Relaxed structures: amorphous Bi70Ti20Pb10 oxide

A learned potential made each cell by melting and quenching, and DFT then relaxed it at 0 K.

A cell of the glass, with its volume free (Bi28O62Pb4Ti8), relaxed in r2SCAN+rVV10:
102
Lattice="11.9068 0 0 0 11.9068 0 0 0 11.9068" pbc="T T T"
Bi 4.207 0.6 0.071
O 3.124 10.362 0.178
O 5.988 10.511 0.238
Bi 8.69 6.928 0.372
Bi 1.042 10.987 0.357
Bi 1.898 3.609 0.626
O 2.179 1.055 0.857
O 9.037 3.528 0.875
O 11.664 9.187 0.924
O 8.833 10.612 0.984
Bi 4.241 8.673 1.072
O 11.429 4.191 1.311
O 4.806 5.753 1.34
O 10.312 1.158 1.401
Bi 7.038 4.232 1.415
Ti 7.149 10.162 1.535
Bi 0.635 6.868 1.676
O 7.106 8.354 1.666
O 2.39 8.016 1.892
O 6.824 1.761 2.334
Ti 10.637 2.765 2.295
O 1.892 5.22 2.336
O 4.358 0.461 2.528
O 1.09 11.113 2.507
Pb 10.507 10.012 2.576
O 3.595 3.116 2.726
O 7.946 5.706 2.658
Bi 2.126 1.105 3.079
O 0.197 2.229 3.168
Ti 5.227 2.205 3.23
Bi 3.857 5.217 3.226
O 9.577 7.881 3.177
O 6.71 10.867 3.2
O 4.282 9.552 3.312
Bi 8.327 0.886 3.582
O 9.354 2.814 3.586
O 5.809 3.893 3.747
O 0.243 7.481 3.693
Bi 7.543 7.509 3.746
Bi 2.03 9.459 3.961
Ti 4.89 11.158 3.954
O 5.101 1.256 4.739
O 3.009 11.371 4.663
Ti 10.618 7.351 4.812
Bi 7.759 4.065 5.146
O 10.314 5.662 5.241
Pb 11.271 0.698 5.363
O 7.714 1.723 5.401
O 8.968 8.178 5.584
O 0.686 10.443 5.714
O 5.412 10.744 5.786
O 3.557 5.21 5.939
O 11.38 2.873 6.035
O 6.956 6.237 6.039
O 2.959 8.875 5.984
Bi 1.911 6.75 6.182
O 11.577 8.007 6.302
Bi 2.051 3.063 6.412
O 1.207 1.053 6.539
Bi 5.106 8.773 6.45
Ti 10.79 4.369 6.688
Bi 5.899 1.296 6.786
O 6.32 3.464 6.819
Bi 2.512 11.273 6.813
O 8.913 4.27 7.005
O 0.602 5.189 6.956
O 3.767 1.79 7.162
Ti 11.587 9.704 7.202
Pb 5.245 5.395 7.334
O 10.741 11.446 7.332
Bi 8.515 7.27 7.421
Pb 8.527 11.266 7.495
O 6.98 8.673 7.9
O 9.061 1.563 8.165
O 2.552 6.856 8.233
O 9.962 9.121 8.209
O 4.342 9.405 8.368
O 1.003 9.782 8.376
O 1.926 3.366 8.518
O 10.893 3.949 8.552
Bi 7.99 3.279 8.837
Bi 11.069 1.708 9.049
O 6.27 1.93 9.177
Bi 4.086 2.594 9.344
Bi 0.792 5.012 9.322
Bi 2.743 8.562 9.472
O 8.16 10.814 9.765
O 3.437 0.706 9.939
Bi 6.457 9.398 9.943
Bi 9.939 9.683 10.316
O 9.665 2.579 10.508
O 8.173 8.227 10.61
O 10.513 11.89 10.599
O 0.255 3.433 10.843
O 4.362 7.69 10.857
O 10.19 5.697 11.039
O 2.374 5.362 11.23
Bi 4.542 5.502 11.16
O 4.015 3.016 11.643
Ti 10.461 4.043 11.597
O 7.188 5.627 11.637
Bi 8.905 0.855 11.725

A cell of the glass, with its volume free (Bi28O62Pb4Ti8), relaxed in r2SCAN+rVV10:
102
Lattice="11.9398 0 0 0 11.9398 0 0 0 11.9398" pbc="T T T"
Bi 3.798 0.605 0.191
Ti 7.801 7.487 0.198
O 6.079 8.09 0.299
O 1.615 7.372 0.357
Ti 8.419 4.566 0.533
Ti 11.554 7.011 0.532
Bi 1.643 9.717 0.501
O 6.591 10.897 0.455
O 9.605 6.435 0.74
O 11.319 8.793 0.803
Pb 0.035 1.841 0.915
O 7.095 3.34 0.883
O 8.799 1.126 0.98
Bi 4.004 7.146 1.091
O 3.665 9.246 1.131
Pb 9.588 10.827 1.309
O 2.126 1.203 1.495
Bi 6.817 1.199 1.72
O 8.121 8.26 1.924
O 11.391 11.887 2.15
Bi 6.253 9.499 2.197
O 11.853 6.651 2.371
O 8.614 4.829 2.462
O 5.308 7.491 2.913
O 7.908 11.207 2.891
O 4.18 1.566 3.043
O 2.716 6.728 2.987
Bi 9.543 6.755 3.005
Pb 1.281 4.883 3.225
Bi 9.961 2.939 3.316
Ti 2.217 1.403 3.408
O 0.493 2.055 3.512
Pb 1.042 8.501 3.615
O 6.985 1.956 3.768
O 11.031 4.685 3.883
Ti 11.615 0.069 3.955
O 1.686 11.722 4.081
Bi 7.046 4.266 4.191
O 11.1 10.324 4.332
O 10.03 1.038 4.439
Bi 4.253 6.663 4.536
O 5.887 10.779 4.64
O 7.82 6.385 4.669
Bi 5.077 1.501 4.927
Bi 7.935 11.197 4.991
O 8.833 3.554 5.096
O 2.784 2.043 5.199
O 2.949 8.224 5.219
O 8.501 9.139 5.347
O 1.286 5.612 5.527
O 11.828 7.947 5.604
O 5.414 3.559 5.67
Ti 7.569 7.675 5.909
Bi 11.129 5.335 6.039
O 5.737 8.05 5.968
O 11.833 0.427 6.111
Bi 4.689 9.907 6.333
Bi 1.973 0.355 6.429
Bi 11.122 9.779 6.51
Bi 10.16 1.786 6.637
O 11.505 3.33 6.669
Bi 1.808 7.515 6.879
O 1.341 9.86 6.955
Bi 3.747 3.995 7.148
O 3.76 6.224 7.19
O 8.08 6.927 7.434
O 6.106 10.712 7.655
O 3.731 8.697 8.216
O 3.889 1.947 8.274
O 11.306 5.745 8.339
O 10.14 8.637 8.386
O 1.465 1.033 8.492
Bi 5.992 0.869 8.613
Bi 5.036 6.945 8.74
O 5.148 4.55 8.769
O 10.574 1.475 8.856
O 1.951 3.958 9.016
Bi 9.502 6.746 9.103
Bi 2.485 10.466 9.053
O 0.151 10.783 9.236
Ti 2.477 2.318 9.503
Ti 11.892 0.626 9.739
Bi 11.647 4.035 9.799
O 7.729 11.71 9.801
O 4.85 11.719 10.057
Bi 1.7 6.767 10.2
O 6.617 2.314 10.254
Bi 10.54 9.54 10.323
O 1.88 8.999 10.411
Bi 6.418 10.131 10.421
O 3.875 6.533 10.492
O 11.274 7.537 10.529
O 0.881 2.097 10.636
Bi 8.845 1.526 10.744
Bi 5.423 3.941 10.839
O 8.41 8.502 10.783
O 3.665 2.459 11.021
O 2.229 11.567 11.111
O 10.844 0.322 11.255
O 9.616 3.74 11.405
O 0.362 5.301 11.395
O 7.36 5.732 11.497

A cell of the glass, with its volume free (Bi28O62Pb4Ti8), relaxed in r2SCAN+rVV10:
102
Lattice="11.9823 0 0 0 11.9823 0 0 0 11.9823" pbc="T T T"
O 7.742 8.802 0.016
O 6.098 3.068 0.09
Bi 2.166 3.505 0.097
Bi 9.526 7.784 0.15
Bi 6.332 5.245 0.457
Bi 5.659 9.121 0.486
Bi 1.38 10.257 0.451
O 7.17 0.638 1.015
Bi 4.89 1.525 1.003
O 2.683 6.815 0.996
O 11.498 11.328 1.152
O 2.175 0.007 1.429
O 0.555 2.663 1.439
Bi 9.85 3.653 1.557
Bi 8.873 11.503 1.578
O 3.435 2.915 1.859
O 9.907 1.459 2.02
O 5.7 7.623 1.973
O 3.624 9.418 2.044
O 9.432 7.61 2.278
O 7.92 4.197 2.408
Bi 0.251 0.814 2.564
O 5.044 5.151 2.755
Bi 3.724 7.361 2.781
O 5.656 1.994 3.022
Pb 3.523 11.275 3.162
Bi 0.979 4.225 3.376
O 10.947 3.832 3.668
O 8.058 11.712 3.709
Bi 7.068 5.637 3.765
Bi 4.437 3.469 3.886
O 1.416 10.866 3.861
Bi 7.65 1.832 3.981
Ti 9.951 7.517 4.002
O 11.714 7.253 4.232
O 1.543 2.485 4.465
O 9.125 6.081 4.746
O 6.38 4.067 4.999
O 9.26 8.941 4.988
Pb 10.087 11.176 4.984
O 1.973 8.392 5.163
O 1.179 5.257 5.327
O 4.832 7.673 5.375
Bi 6.835 8.784 5.367
Ti 1.579 10.308 5.545
O 6.317 1.415 5.635
Pb 10.382 4.428 5.849
Ti 0.829 7.017 5.766
O 11.209 1.45 6.128
Ti 0.984 1.709 6.067
O 3.422 10.074 6.146
O 8.812 2.68 6.186
O 11.918 10.036 6.259
O 1.816 0.129 6.371
Ti 3.549 8.253 6.461
Bi 4.696 0.161 6.825
O 6.512 10.319 6.787
O 7.334 7.458 6.923
O 2.408 6.881 7.017
O 9.216 11.824 6.983
Bi 6.882 2.782 7.139
O 11.455 7.194 7.055
Bi 2.79 4.692 7.319
O 1.258 2.729 7.541
Bi 9.654 8.271 7.584
Ti 9.927 1.652 7.712
O 4.113 2.142 7.65
O 6.309 0.696 8.208
O 10.667 3.363 8.271
O 0.927 5.25 8.272
O 4.443 8.448 8.261
Bi 7.73 11.153 8.313
O 4.742 5.534 8.446
Bi 0.17 10.841 8.449
O 1.794 9.299 8.512
O 8.432 1.951 8.709
O 3.886 11.391 8.839
Bi 6.179 7.044 8.879
O 10.862 0.765 9.04
O 10.781 9.39 9.085
Bi 2.574 1.533 9.152
Ti 0.208 3.808 9.164
O 9.613 6.909 9.233
Ti 3.39 9.702 9.201
O 2.817 3.851 9.374
Pb 0.103 7.114 9.371
Bi 5 3.736 9.819
Bi 9.168 4.78 10.005
O 6.823 5.159 10.213
O 0.813 2.517 10.414
O 11.388 4.898 10.422
O 0.801 11.345 10.675
Bi 7.656 1.478 10.992
Bi 3.239 6.852 10.989
O 3.271 9.345 10.996
O 5.287 7.464 11.146
Bi 11.208 0.912 11.213
O 3.511 2.061 11.16
O 9.187 11.954 11.273
O 9.111 2.943 11.497
O 4.284 4.959 11.477
O 8.901 5.772 11.956

A cell of the glass, with its volume free (Bi28O62Pb4Ti8), relaxed in r2SCAN+rVV10:
102
Lattice="11.8838 0 0 0 11.8838 0 0 0 11.8838" pbc="T T T"
Ti 8.329 10.833 0.065
O 3.547 0.136 0.23
O 11.029 6.469 0.408
Bi 2.973 2.403 0.509
Bi 11.137 8.634 0.583
Bi 5.322 10.052 0.641
O 7.66 6.592 0.932
O 9.581 11.683 0.907
O 1.409 4.913 1.338
Pb 5.43 5.34 1.347
O 2.279 9.752 1.302
O 8.066 2.208 1.366
Ti 9.882 2.29 1.525
O 7.32 9.898 1.53
O 4.731 2.903 1.702
O 5.428 8.096 1.855
Ti 7.902 8.115 1.891
O 1.725 1.033 1.965
Ti 2.754 11.307 2.024
O 10.149 4.033 2.059
Bi 2.571 7.702 2.069
O 0.491 7.895 2.435
O 9.661 8.29 2.352
O 4.61 11.018 2.439
O 6.855 4.381 2.765
Bi 11.839 5.434 2.759
O 10.585 1.408 2.989
Bi 6.469 2.335 3.23
O 4.629 6.021 3.339
O 7.33 7.43 3.561
Ti 5.419 7.733 3.677
O 11.315 10.595 3.706
Bi 9.336 11.428 3.71
Bi 0.714 1.459 3.918
O 0.795 3.647 3.868
Bi 8.559 5.051 3.892
O 3.559 8.555 3.892
O 2.571 11.158 3.852
Bi 3.181 4.304 4.019
O 1.898 6.236 3.984
Bi 11.052 8.557 4.253
O 8.354 2.964 4.427
Ti 4.473 10.624 4.421
O 5.886 9.495 4.497
O 5.213 0.405 4.811
O 5.293 3.295 4.981
O 9.252 9.638 5.041
O 2.596 2.188 5.347
O 9.354 0.616 5.558
O 5.137 7.186 5.667
Bi 2.815 7.367 5.673
O 0.948 8.93 5.673
Ti 9.53 2.404 5.838
O 10.136 4.501 5.794
O 7.531 5.477 5.767
Bi 1.6 10.915 5.925
O 11.508 2.239 6.015
O 3.234 5.084 6.007
Bi 7.766 8.463 5.95
Bi 4.441 1.761 6.184
Bi 0.35 4.257 6.23
O 3.644 10.412 6.154
Bi 5.539 5.346 6.592
O 9.53 7.435 6.916
O 8.792 2.616 7.421
Bi 8.817 5.581 7.569
O 7.602 9.888 7.603
O 6.785 6.611 8.041
Bi 0.013 8.933 8.136
Bi 0.774 1.481 8.157
O 1.173 10.721 8.17
O 0.379 3.596 8.334
Bi 7.961 0.225 8.43
O 1.697 7.677 8.39
Bi 5.533 9.59 8.367
O 5.799 11.649 8.881
O 10.827 1.025 9.083
O 4.111 6.471 9.248
Bi 4.021 4.019 9.368
Pb 9.877 3.011 9.543
Bi 8.909 8.723 9.588
Ti 2.898 7.735 9.769
Bi 3.445 0.082 9.985
O 8.009 1.782 9.995
O 5.988 4.296 10.01
O 8.608 6.47 9.974
O 3.735 9.31 9.988
O 6.628 8.892 10.101
O 8.8 10.984 10.098
O 1.633 1.333 10.196
Bi 6.36 6.551 10.166
O 11.252 8.763 10.155
O 4.336 2.044 10.425
O 3.005 4.458 11.126
Pb 11.527 0.187 11.168
Bi 0.966 5.366 11.204
O 1.979 7.226 11.306
Bi 6.573 2.077 11.495
O 10.783 2.214 11.819
O 8.97 8.943 11.784
Pb 9.158 5.265 11.864
O 6.669 11.807 11.855

A cell of the glass, with its volume free (Bi28O62Pb4Ti8), relaxed in r2SCAN+rVV10:
102
Lattice="11.9282 0 0 0 11.9282 0 0 0 11.9282" pbc="T T T"
Bi 10.331 0.982 0.052
O 4.217 6.954 0.283
Ti 6.041 7.965 0.323
Bi 0.295 8.417 0.319
O 2.453 9.071 0.286
O 0.585 3.885 0.354
Bi 8.972 6.695 0.58
O 9.228 11.204 0.833
Bi 7.07 2.856 0.851
O 5.581 4.575 0.965
O 10.026 8.504 1.087
O 9.118 2.121 1.401
Bi 2.31 4.075 1.479
O 5.166 9.213 1.515
Bi 1.691 11.815 1.579
O 1.566 6.512 1.721
O 6.775 6.997 1.731
O 11.54 0.165 1.783
Bi 6.689 10.817 1.795
O 10.519 5.784 1.896
Bi 3.38 7.924 2.061
O 0.486 9.406 2.148
O 6.156 1.538 2.211
O 1.891 1.965 2.229
O 7.793 4.381 2.208
Bi 10.363 10.257 2.458
Ti 6.241 5.509 2.775
Ti 0.154 6.02 2.79
Bi 9.812 3.645 3.008
O 4.435 6.108 3.068
O 0.701 4.418 3.301
O 7.903 9.974 3.299
O 5.481 11.212 3.66
O 5.678 4.02 4.133
O 7.115 6.246 4.243
O 11.575 7.052 4.215
Bi 9.069 7.197 4.271
Bi 5.801 1.684 4.352
Bi 1.333 2.188 4.402
O 11.016 2.271 4.51
O 8.289 2.606 4.489
O 0.936 0.037 4.569
Bi 9.403 0.77 4.627
O 3.574 1.217 4.586
Bi 3.243 11.071 4.568
Bi 3.677 4.908 4.753
O 9.561 5.154 4.835
Bi 6.561 10.158 5.182
Bi 0.928 8.399 5.279
O 2.801 6.812 5.384
O 7.397 0.131 5.645
O 11.08 9.769 5.657
Bi 7.514 4.417 5.84
O 4.634 10.668 6.127
O 8.736 7.782 6.242
Pb 11.027 4.307 6.458
O 2.177 10.385 6.551
Bi 0.284 11.608 6.609
O 9.968 0.559 6.651
O 4.574 5.159 6.743
O 1.51 1.578 6.836
O 1.861 4.393 6.923
Bi 9.288 9.723 6.94
O 0.636 7.344 7.06
O 6.275 2.931 7.155
O 9.068 3.461 7.441
Bi 2.747 6.368 7.516
O 4.26 8.387 7.848
Ti 3.668 10.084 7.77
Pb 8.206 1.299 7.935
Ti 2.137 2.894 7.864
O 10.214 5.866 8.016
O 6.949 5.344 8.078
Ti 5.435 4.11 8.19
O 3.875 2.902 8.373
O 10.441 9.343 8.607
O 4.7 11.294 8.695
Bi 6.22 7.316 8.878
Bi 11.447 7.271 9.026
O 7.481 9.835 8.983
Bi 8.973 4.737 9.334
O 2.421 9.853 9.266
O 4.544 6.001 9.425
O 1.463 2.671 9.58
O 0.891 5.571 9.723
Pb 0.935 11.443 9.84
O 10.694 3.58 10.063
O 5.776 3.783 10.134
O 9.125 0.137 10.198
Bi 6.074 10.781 10.175
Bi 3.113 8.071 10.42
Ti 0.454 4.005 10.463
O 9.801 6.688 10.53
O 5.116 8.85 10.516
Pb 3.695 2.062 10.559
Bi 9.326 9.964 10.638
O 6.578 6.539 10.971
Ti 5.004 5.105 11.181
O 11.647 10.258 11.253
O 3.332 4.166 11.371
O 1.967 0.491 11.525
O 7.342 9.187 11.92

A cell of the glass, with its volume free (Bi28O62Pb4Ti8), relaxed in r2SCAN+rVV10:
102
Lattice="11.8919 0 0 0 11.8919 0 0 0 11.8919" pbc="T T T"
O 8.45 1.821 0.108
O 4.334 9.186 0.063
O 1.609 1.276 0.423
Ti 2.077 4.76 0.633
O 9.743 10.014 0.594
O 2.784 6.449 0.734
O 5.936 6.628 0.744
O 9.416 7.036 0.722
O 4.585 11.842 0.737
O 0.782 10.637 0.767
Bi 8.045 8.74 0.906
O 5.488 2.691 1.201
Bi 7.706 3.542 1.443
O 10.004 3.75 1.522
O 7.315 11.212 1.456
O 2.791 3.142 1.606
Bi 9.098 0.475 1.661
Bi 3.325 10.146 1.808
Bi 10.691 5.708 1.918
O 0.847 8.188 2.062
Ti 1.711 1.521 2.346
Bi 5.781 0.397 2.525
O 1.352 5.248 2.505
Ti 2.143 7.082 2.517
Bi 11.642 10.194 2.648
O 3.683 8.086 2.708
O 7.841 1.796 2.814
O 3.046 0.547 2.881
Bi 5.584 6.875 2.885
O 7.636 8.424 2.942
O 0.148 0.561 3.02
O 4.988 10.358 3.218
O 6.651 4.726 3.292
O 3.925 5.408 3.272
Bi 4.815 3.517 3.39
O 9.332 5.876 3.618
O 1.443 2.663 3.806
O 1.277 10.034 4.135
O 1.85 6.967 4.447
Bi 11.269 2.15 4.61
Bi 1.876 4.703 4.553
O 9.211 10.491 4.63
O 11.594 4.533 4.661
Ti 8.009 5.201 4.71
O 11.044 7.865 4.711
Bi 8.703 8.424 4.81
O 8.347 3.553 5.27
Bi 5.061 9.394 5.309
Ti 10.888 6.1 5.368
O 6.751 6.347 5.436
Bi 2.223 11.73 5.45
O 5.09 3.705 5.656
Bi 1.085 8.536 5.713
O 3.064 9.748 5.991
O 10.011 1.02 6.146
O 5.37 11.358 6.094
Bi 6.652 2.468 6.231
O 9.29 5.901 6.193
O 0.738 1.758 6.364
O 7.361 9.297 6.433
Bi 8.309 11.366 6.358
O 0.016 6.237 6.831
O 0.694 10.894 6.823
Bi 5.896 5.812 7.434
O 3.15 0.227 7.487
O 5.018 8.31 7.49
Bi 11.283 0.443 7.748
Bi 9.707 3.907 7.744
O 7.195 3.983 7.721
O 9.724 10.664 7.844
Ti 5.077 11.781 7.915
O 5.588 1.571 8.075
O 7.486 7.145 8.182
Bi 10.168 7.523 8.188
Ti 6.54 8.806 8.204
Pb 2.282 2.138 8.296
O 6.587 10.718 8.53
Pb 2.181 10.358 8.797
O 11.667 3.679 8.93
O 9.571 5.644 9.076
O 9.012 2.434 9.182
Bi 0.974 5.319 9.497
O 11.87 7.211 9.47
O 4.243 11.23 9.604
O 1.463 0.51 9.679
O 5.946 5.483 9.81
Pb 6.788 2.99 9.888
O 9.375 8.566 9.999
O 6.111 8.495 10.092
O 11.596 10.444 10.129
Bi 9.486 10.698 10.135
Bi 7.883 6.342 10.439
Bi 5.69 10.568 10.996
Bi 10.145 2.978 11.067
O 2.996 4.177 11.056
O 8.271 4.309 11.09
Bi 4.575 7.075 11.085
Ti 0.539 0.047 11.323
O 10.825 0.789 11.409
Pb 11.502 8.4 11.52
O 0.462 5.048 11.627
Bi 3.781 2.141 11.826
